Relaxed crystal structures

ZnInAlTe4 (I-4), relaxed in r2SCAN+rVV10:
{"group": "I-4", "cell": {"a": 6.027, "c": 12.262}, "sites": [["Zn", "2a", 0, 0, 0], ["Al", "2b", 0, 0, 0.5], ["In", "2c", 0, 0.5, 0.25], ["Te", "8g", 0.2789, 0.2251, 0.1269]]}
